Relaxed surfaces of TaNb3Te8 (P-6m2)

Miller indices refer to the conventional cell with roughly a = 3.7 Å, c = 27.9 Å. A slab's termination, or an adsorbate's site, needn't be the most stable one. Unless it was free, the lattice is the bulk crystal's, which may come from another functional.

A (0001) slab with Cl added as an adsorbate (1 Cl, 9 Nb, 3 Ta and 24 Te atoms), relaxed in RPBE with the first 18 atoms held:
37
Lattice="0 6.4143 0 -5.555 3.2072 0 0 0 39.3291" pbc="T T F"
Te -1.852 1.069 6.158
Te -3.703 4.276 6.158
Te 0 4.276 6.158
Nb -3.703 2.138 8.034
Nb 0 2.138 8.034
Nb -1.852 5.345 8.034
Te -1.852 1.069 9.867
Te -3.703 4.276 9.867
Te 0 4.276 9.867
Te 0 0 13.07
Te -1.852 3.207 13.07
Te -3.703 6.414 13.07
Nb -3.703 2.138 14.902
Nb 0 2.138 14.902
Nb -1.852 5.345 14.902
Te 0 0 16.734
Te -1.852 3.207 16.734
Te -3.703 6.414 16.734
Te -3.703 4.194 21.931
Te 0.001 4.192 21.931
Te -1.852 7.4 21.931
Nb -0.001 2.054 23.782
Nb -1.851 5.261 23.782
Nb -3.703 8.47 23.782
Te -3.703 4.192 25.635
Te -5.554 7.399 25.635
Te -1.853 7.399 25.635
Te -0.002 1.899 30.796
Te -1.849 5.106 30.796
Te -3.703 8.312 31.145
Ta -1.647 3.089 32.726
Ta -3.703 5.93 32.724
Ta -0.204 6.296 32.726
Te -3.703 8.308 34.196
Te 0.001 1.899 34.659
Te -1.852 5.106 34.659
Cl -3.703 8.305 36.649

A (0001) slab with Cl added as an adsorbate (1 Cl, 9 Nb, 3 Ta and 24 Te atoms), relaxed in RPBE with the first 18 atoms held:
37
Lattice="0 6.4143 0 -5.555 3.2072 0 0 0 39.3291" pbc="T T F"
Te -3.703 2.138 6.172
Te 0 2.138 6.172
Te -1.852 5.345 6.172
Ta 0 0 8.032
Ta -1.852 3.207 8.032
Ta -3.703 6.414 8.032
Te -3.703 2.138 9.87
Te 0 2.138 9.87
Te -1.852 5.345 9.87
Te -1.852 1.069 13.225
Te -3.703 4.276 13.225
Te 0 4.276 13.225
Nb -3.703 2.138 15.069
Nb 0 2.138 15.069
Nb -1.852 5.345 15.069
Te -1.852 1.069 16.892
Te -3.703 4.276 16.892
Te 0 4.276 16.892
Te -1.884 3.025 22.401
Te -3.735 6.232 22.401
Te -0.032 6.232 22.401
Nb -0.032 1.956 24.254
Nb -1.884 5.163 24.254
Nb -3.735 8.37 24.254
Te -1.884 3.025 26.108
Te -3.735 6.232 26.108
Te -0.032 6.232 26.108
Te -0.015 3.982 31.585
Te -1.867 7.189 31.585
Te -3.718 3.982 31.892
Nb -0.204 1.953 33.515
Nb -1.678 5.16 33.515
Nb -3.718 8.04 33.515
Te -3.72 3.983 34.994
Te -0.015 3.981 35.449
Te -1.866 7.189 35.449
Cl -3.719 3.983 37.444

A (0001) slab (3 Nb, 1 Ta and 8 Te atoms, net moment 0.1 μB), relaxed in r2SCAN+rVV10 with the first 6 atoms held:
12
Lattice="3.7033 0 0 -1.8517 3.2072 0 0 0 39.3425" pbc="T T F"
Te 0 0 14.37
Nb 0 2.138 16.189
Te 0 0 18.008
Te 1.852 1.069 21.288
Nb 0 2.138 23.098
Te 1.852 1.069 24.928
Te 1.852 1.069 7.429
Nb 0 2.138 9.267
Te 1.852 1.069 11.078
Te 0 2.138 28.286
Ta 0 0 30.091
Te 0 2.138 31.914

A (10-13) slab (12 Nb, 4 Ta and 32 Te atoms, net moment 1.1 μB), relaxed in r2SCAN+rVV10 with the first 18 atoms held:
48
Lattice="3.7033 0 0 1.8517 29.4034 0 0 0 27.3565" pbc="T T F"
Te 3.703 11.409 11.401
Te 3.703 0.312 12.083
Nb 3.703 20.355 12.236
Te 3.703 7.61 12.348
Te 3.703 14.846 12.591
Te 1.852 18.295 12.654
Nb 1.852 12.778 13.006
Ta 1.852 27.304 13.511
Nb 3.703 5.2 13.776
Te 1.852 21.735 13.845
Te 3.703 25.243 13.929
Te 1.852 3.121 14.187
Te 1.852 10.359 14.431
Te 3.703 28.666 15.114
Nb 1.852 19.306 15.267
Te 1.852 6.56 15.378
Te 1.852 13.797 15.622
Te 3.703 17.246 15.685
Te 3.703 27.719 8.125
Te 1.852 6.07 8.295
Te 1.852 9.548 8.327
Te 1.852 12.56 8.343
Te 1.852 1.97 8.45
Te 3.703 18.447 8.507
Te 1.852 15.514 9.024
Ta 3.703 0.088 9.212
Nb 3.703 7.79 9.489
Te 3.703 21.851 9.949
Nb 3.703 13.765 10.074
Nb 1.852 19.731 10.108
Nb 1.852 5.991 11.049
Ta 3.703 27.945 10.969
Te 1.852 25.875 11.052
Te 3.703 3.953 11.236
Nb 3.703 11.766 15.902
Ta 3.703 26.305 16.356
Nb 1.852 4.104 16.705
Te 3.703 20.91 16.75
Nb 1.852 9.692 17.188
Te 1.852 24.475 17.394
Te 3.703 2.185 17.454
Nb 3.703 18.533 18.022
Te 1.852 27.15 18.266
Te 3.703 5.184 18.503
Te 3.703 8.1 18.61
Te 3.703 11.352 18.556
Te 1.852 16.706 19.077
Te 1.852 19.323 19.974

A (10-17) slab (15 Nb, 5 Ta and 40 Te atoms, net moment 3.4 μB), relaxed in r2SCAN+rVV10 with the first 24 atoms held:
60
Lattice="3.7033 0 0 1.8517 35.7211 0 0 0 28.6378" pbc="T T F"
Te 1.852 14.244 12.232
Te 3.703 9.397 12.439
Nb 1.852 11.476 12.745
Te 1.852 22.348 13.283
Nb 1.852 2.071 13.392
Te 3.703 17.515 13.501
Te 3.703 31.139 13.514
Te 3.703 4.158 13.704
Te 1.852 26.292 13.721
Ta 1.852 19.596 13.808
Te 3.703 35.034 13.912
Nb 3.703 28.387 14.04
Te 3.703 12.228 14.727
Te 1.852 7.381 14.934
Nb 3.703 9.461 15.24
Te 3.703 20.333 15.778
Nb 3.703 0.056 15.887
Te 1.852 15.499 15.996
Te 1.852 29.123 16.009
Te 1.852 2.142 16.199
Te 3.703 24.276 16.215
Ta 3.703 17.58 16.303
Te 1.852 33.018 16.407
Nb 1.852 26.372 16.534
Te 3.703 12.57 6.23
Nb 1.852 13.425 8.095
Te 3.703 15.434 8.738
Te 3.703 21.639 8.844
Te 1.852 3.953 8.952
Te 1.852 31.457 9.237
Te 1.852 11.197 9.835
Te 1.852 34.363 9.97
Te 3.703 24.969 10.173
Nb 3.703 13.243 10.428
Ta 1.852 22.979 10.448
Te 1.852 6.07 10.786
Nb 3.703 3.966 11.036
Te 1.852 19.056 11.015
Nb 3.703 32.592 11.146
Te 3.703 28.249 11.177
Te 3.703 1.288 11.456
Ta 3.703 21.033 11.642
Nb 1.852 30.274 11.649
Te 1.852 10.422 17.203
Nb 1.852 7.738 17.58
Te 3.703 5.643 17.933
Nb 3.703 34.271 18.094
Te 1.852 18.54 18.259
Te 3.703 27.253 18.458
Ta 1.852 15.877 18.63
Te 3.703 0.546 18.674
Nb 3.703 24.591 18.88
Te 3.703 13.791 18.979
Te 1.852 22.496 19.126
Nb 1.852 32.27 19.249
Te 3.703 7.817 19.673
Te 3.703 30.293 19.695
Te 3.703 15.961 20.723
Te 3.703 33.626 20.848
Te 1.852 24.574 20.979

A (1 0 -1 11) slab (18 Nb, 6 Ta and 48 Te atoms, net moment 0.7 μB), relaxed in r2SCAN+rVV10 with the first 33 atoms held:
72
Lattice="3.7033 0 0 1.8517 44.9064 0 0 0 28.8596" pbc="T T F"
Nb 1.852 6.991 12.179
Te 1.852 9.803 12.294
Te 1.852 15.23 12.274
Te 1.852 26.259 12.454
Te 1.852 37.259 12.599
Nb 1.852 40.064 12.705
Ta 3.703 17.191 13.035
Te 3.703 19.991 13.135
Nb 3.703 28.231 13.23
Te 3.703 31.03 13.329
Te 1.852 2.512 13.403
Te 3.703 42.029 13.472
Nb 3.703 4.471 14.163
Te 3.703 7.284 14.278
Te 3.703 12.711 14.258
Te 3.703 23.739 14.438
Te 3.703 34.739 14.583
Nb 3.703 37.545 14.689
Ta 1.852 14.671 15.02
Te 1.852 17.472 15.12
Nb 1.852 25.711 15.215
Te 1.852 28.511 15.314
Te 1.852 44.899 15.387
Te 1.852 39.51 15.457
Nb 1.852 1.952 16.148
Te 1.852 10.191 16.243
Te 1.852 4.764 16.263
Te 1.852 21.219 16.423
Te 1.852 32.22 16.567
Nb 1.852 35.025 16.673
Ta 3.703 12.152 17.004
Te 3.703 14.952 17.104
Nb 3.703 23.192 17.199
Te 3.703 10.284 7.861
Te 1.852 20.355 8.688
Te 1.852 42.715 8.764
Te 1.852 32.241 9.299
Te 1.852 7.118 9.352
Nb 1.852 11.151 9.754
Te 3.703 17.304 10.206
Te 3.703 13.112 10.263
Nb 3.703 8.927 10.378
Te 3.703 28.663 10.382
Ta 3.703 21.289 10.559
Te 1.852 34.968 10.625
Te 3.703 39.599 10.566
Te 1.852 23.296 10.726
Nb 3.703 42.286 10.817
Te 1.852 44.404 10.97
Ta 1.852 19.097 11.237
Nb 1.852 30.511 11.349
Nb 3.703 32.985 11.382
Te 3.703 4.967 11.456
Te 3.703 25.968 17.2
Te 3.703 36.99 17.436
Te 3.703 42.525 17.905
Nb 1.852 44.643 18.044
Te 3.703 2.435 18.28
Nb 1.852 30.202 18.456
Nb 3.703 32.676 18.564
Te 3.703 7.881 18.778
Ta 1.852 9.995 18.894
Te 3.703 18.899 18.907
Te 1.852 12.678 19.122
Nb 1.852 21.011 19.087
Te 3.703 28.189 19.192
Te 1.852 23.699 19.325
Te 1.852 34.551 19.509
Te 3.703 44.242 20.099
Te 3.703 30.889 20.559
Te 3.703 9.616 20.952
Te 3.703 20.55 21.136

A (1 0 -1 10) slab (15 Nb, 5 Ta and 40 Te atoms, net moment 0.2 μB), relaxed in r2SCAN+rVV10 with the first 24 atoms held:
60
Lattice="3.7033 0 0 0 42.4333 0 0 0 26.7437" pbc="T T F"
Nb 0 5.864 11.625
Te 0 3.057 11.65
Te 1.852 13.243 11.978
Te 0 34.495 12.02
Te 1.852 7.863 12.299
Te 0 23.471 12.356
Nb 0 15.236 12.646
Te 0 18.051 12.63
Nb 1.852 36.502 12.703
Te 1.852 39.303 12.671
Ta 1.852 25.465 13.025
Te 1.852 28.267 12.994
Nb 1.852 3.44 13.725
Te 1.852 0.633 13.75
Te 0 10.819 14.078
Te 1.852 32.071 14.12
Te 0 5.439 14.399
Te 1.852 21.047 14.456
Nb 1.852 12.812 14.746
Te 1.852 15.627 14.73
Nb 0 34.078 14.803
Te 0 36.879 14.771
Ta 0 23.041 15.125
Te 0 25.843 15.094
Te 0 8.344 7.565
Te 1.852 18.372 8.178
Te 0 39.834 8.333
Te 0 28.471 8.535
Te 1.852 5.313 9.505
Nb 1.852 8.013 9.633
Te 0 10.136 9.691
Te 0 15.278 9.791
Te 1.852 36.616 9.845
Te 0 0.382 9.914
Nb 0 19.312 10.035
Te 1.852 25.478 10.185
Nb 1.852 40.784 10.225
Te 1.852 21.303 10.446
Ta 1.852 29.483 10.372
Te 0 31.498 10.419
Nb 1.852 17.123 10.738
Nb 0 38.481 10.722
Ta 0 27.32 11.116
Nb 0 1.437 15.708
Nb 1.852 41.576 16.193
Te 0 39.535 16.489
Te 1.852 3.316 16.575
Te 1.852 8.546 16.699
Nb 0 10.67 16.743
Te 0 29.84 16.781
Nb 1.852 31.964 16.794
Te 0 13.374 16.862
Te 1.852 34.659 16.913
Te 0 18.848 17.136
Ta 1.852 20.969 17.117
Te 1.852 23.658 17.218
Te 0 0.077 18.091
Te 1.852 10.356 18.814
Te 0 31.665 18.869
Te 0 20.716 19.196

A (1 0 -1 13) slab (18 Nb, 6 Ta and 48 Te atoms, net moment 0.4 μB), relaxed in r2SCAN+rVV10 with the first 34 atoms held:
72
Lattice="3.7033 0 0 1.8517 50.103 0 0 0 27.8356" pbc="T T F"
Te 3.703 14.05 11.493
Te 3.703 32.196 11.733
Te 3.703 19.428 11.851
Nb 3.703 47.749 11.937
Te 3.703 6.695 12.023
Te 1.852 0.428 12.258
Nb 3.703 9.483 12.351
Ta 1.852 34.09 12.647
Nb 1.852 21.321 12.764
Te 3.703 43.175 12.786
Te 1.852 36.874 12.969
Te 1.852 24.115 13.101
Te 1.852 11.381 13.271
Te 1.852 29.527 13.511
Te 1.852 16.759 13.629
Nb 1.852 45.08 13.716
Te 1.852 4.026 13.801
Te 1.852 47.863 14.036
Nb 1.852 6.814 14.129
Ta 3.703 31.421 14.426
Nb 3.703 18.652 14.543
Te 1.852 40.506 14.564
Te 3.703 34.205 14.747
Te 3.703 21.446 14.88
Te 3.703 8.713 15.05
Te 3.703 26.858 15.29
Te 3.703 14.09 15.408
Nb 3.703 42.411 15.494
Te 3.703 1.358 15.58
Te 3.703 45.194 15.815
Nb 3.703 4.146 15.908
Ta 1.852 28.752 16.204
Nb 1.852 15.983 16.321
Te 3.703 37.837 16.343
Te 3.703 1.991 8.334
Te 3.703 37.6 8.565
Te 3.703 25.002 8.739
Te 3.703 13.017 8.867
Te 3.703 48.412 9.138
Te 1.852 34.439 9.839
Te 3.703 4.59 9.885
Te 1.852 21.72 9.946
Nb 3.703 0.097 10.231
Te 1.852 9.38 10.178
Nb 1.852 2.539 10.475
Ta 1.852 38.389 10.505
Nb 1.852 12.058 10.719
Nb 1.852 25.708 10.701
Te 3.703 40.384 10.809
Ta 3.703 36.152 11.006
Te 1.852 45.856 11.022
Nb 3.703 23.437 11.107
Te 3.703 27.654 11.287
Te 1.852 31.557 16.494
Te 1.852 18.79 16.634
Te 1.852 6.047 16.821
Nb 1.852 39.842 17.128
Nb 1.852 49.349 17.366
Nb 1.852 1.685 17.609
Te 1.852 11.527 17.739
Te 1.852 24.375 17.702
Te 1.852 42.517 17.665
Ta 3.703 26.484 17.926
Nb 3.703 13.627 18.035
Te 3.703 47.291 17.951
Te 3.703 29.143 18.346
Te 3.703 16.303 18.476
Te 3.703 3.476 18.701
Te 3.703 38.857 18.969
Te 3.703 49.891 19.505
Te 1.852 25.989 19.961
Te 1.852 13.079 20.054

A (10-19) slab (15 Nb, 5 Ta and 40 Te atoms, net moment 1.1 μB), relaxed in r2SCAN+rVV10 with the first 26 atoms held:
60
Lattice="3.7033 0 0 1.8517 40.0643 0 0 0 27.6962" pbc="T T F"
Te 1.852 13.206 11.349
Te 1.852 37.477 11.898
Te 1.852 2.247 12.297
Nb 3.703 39.516 12.476
Te 1.852 26.485 12.812
Nb 1.852 8.864 13.005
Te 3.703 16.251 12.971
Te 1.852 6.062 13.177
Te 3.703 31.308 13.197
Te 1.852 21.086 13.369
Ta 3.703 28.511 13.375
Nb 1.852 18.277 13.534
Te 3.703 10.896 13.574
Te 3.703 35.166 14.123
Te 1.852 40.001 14.521
Nb 1.852 37.205 14.7
Te 3.703 24.174 15.036
Nb 3.703 6.554 15.229
Te 1.852 13.941 15.195
Te 3.703 3.752 15.401
Te 1.852 28.997 15.422
Te 3.703 18.776 15.594
Ta 1.852 26.201 15.599
Te 1.852 8.585 15.798
Nb 3.703 15.966 15.758
Te 1.852 32.855 16.347
Te 3.703 2.249 7.845
Te 1.852 31.243 8.731
Te 1.852 11.742 8.932
Te 3.703 21.173 8.906
Te 3.703 5.405 9.44
Nb 1.852 3.382 9.607
Te 3.703 39.386 9.63
Nb 3.703 1.217 10.471
Te 3.703 28.358 10.539
Ta 3.703 32.359 10.504
Te 1.852 34.371 10.462
Te 1.852 18.167 10.677
Nb 1.852 22.207 10.714
Te 3.703 8.393 10.931
Nb 3.703 11.13 10.927
Te 3.703 24.216 11.019
Ta 1.852 30.246 11.382
Nb 3.703 20.057 11.53
Nb 3.703 34.934 16.78
Te 3.703 37.656 16.764
Nb 1.852 4.612 17.33
Ta 3.703 24.231 17.697
Te 3.703 26.923 17.657
Nb 3.703 2.298 17.837
Te 1.852 16.637 17.838
Te 1.852 22.114 17.826
Te 3.703 11.806 17.934
Nb 1.852 13.928 17.862
Te 3.703 6.544 18.09
Te 1.852 0.33 18.429
Te 1.852 34.299 18.772
Te 1.852 3.337 19.715
Te 1.852 24.087 19.786
Te 3.703 13.727 19.947

A (10-12) slab (12 Nb, 4 Ta and 32 Te atoms, net moment 1.1 μB), relaxed in r2SCAN+rVV10 with the first 21 atoms held:
48
Lattice="3.7033 0 0 0 28.5154 0 0 0 26.2533" pbc="T T F"
Te 0 10.321 10.695
Ta 1.852 26.351 11.104
Te 0 3.098 11.222
Te 1.852 17.302 11.21
Te 0 13.866 11.513
Te 0 24.346 11.738
Te 0 6.644 12.041
Te 1.852 20.849 12.028
Nb 1.852 11.853 12.146
Te 0 27.875 12.553
Nb 0 4.4 13.717
Nb 1.852 18.585 13.7
Te 1.852 9.6 13.82
Ta 0 25.63 14.229
Te 1.852 2.376 14.347
Te 0 16.581 14.335
Te 1.852 13.144 14.638
Te 1.852 23.624 14.863
Te 1.852 5.923 15.166
Te 0 20.127 15.153
Nb 0 11.132 15.271
Te 0 17.166 7.146
Te 1.852 11.239 7.488
Te 1.852 8.296 7.683
Te 1.852 14.251 7.997
Te 1.852 4.978 8.068
Te 0 20.696 8.369
Te 1.852 24.727 8.542
Nb 1.852 18.605 8.613
Ta 0 26.728 8.944
Nb 0 12.555 9.126
Nb 0 6.803 9.175
Te 1.852 0.22 9.317
Nb 1.852 5.057 10.773
Nb 0 19.317 10.772
Te 1.852 27.387 15.51
Nb 1.852 9.193 16.649
Nb 0 17.901 16.641
Nb 1.852 3.61 16.744
Ta 1.852 25.198 17.039
Te 0 1.762 17.681
Te 1.852 16.087 17.702
Te 0 10.951 17.935
Te 0 7.761 18.255
Te 0 4.863 18.421
Te 0 23.62 18.414
Te 1.852 18.725 18.579
Te 0 26.42 18.738

A (10-11) slab (12 Nb, 4 Ta and 32 Te atoms, net moment 1.2 μB), relaxed in r2SCAN+rVV10 with the first 17 atoms held:
48
Lattice="3.7033 0 0 1.8517 27.9691 0 0 0 27.5293" pbc="T T F"
Nb 3.703 13.31 11.907
Te 1.852 4.506 11.967
Te 1.852 8.123 12.384
Ta 1.852 27.234 12.438
Nb 3.703 20.173 12.699
Te 3.703 25.312 13.292
Te 1.852 18.253 13.553
Te 1.852 0.941 13.707
Te 3.703 11.258 13.822
Te 1.852 21.869 13.971
Te 3.703 14.872 14.239
Nb 1.852 6.08 14.3
Nb 1.852 12.943 15.093
Te 3.703 4.139 15.153
Te 3.703 7.755 15.57
Ta 3.703 26.866 15.624
Nb 1.852 19.806 15.885
Te 1.852 20.643 7.119
Te 3.703 12.369 7.353
Te 3.703 9.456 7.83
Te 3.703 15.448 7.779
Te 3.703 6.277 8.594
Nb 1.852 13.752 8.931
Nb 1.852 8.201 9.55
Nb 1.852 20.416 9.659
Te 1.852 25.473 9.987
Te 3.703 18.476 10.329
Ta 3.703 27.481 10.259
Te 3.703 1.533 10.44
Te 1.852 11.567 10.619
Te 3.703 22.209 10.697
Te 1.852 15.285 11.175
Nb 3.703 6.43 11.273
Te 1.852 24.856 16.333
Nb 3.703 11.212 16.691
Te 3.703 17.745 16.678
Te 3.703 0.738 16.768
Te 3.703 21.652 17.087
Nb 3.703 5.65 17.394
Te 1.852 13.111 17.757
Te 1.852 9.953 18.431
Ta 1.852 26.574 18.391
Te 1.852 3.928 18.529
Nb 3.703 19.516 18.633
Te 1.852 7.082 18.92
Te 3.703 25.032 19.822
Te 3.703 27.811 20.086
Te 1.852 19.306 20.558
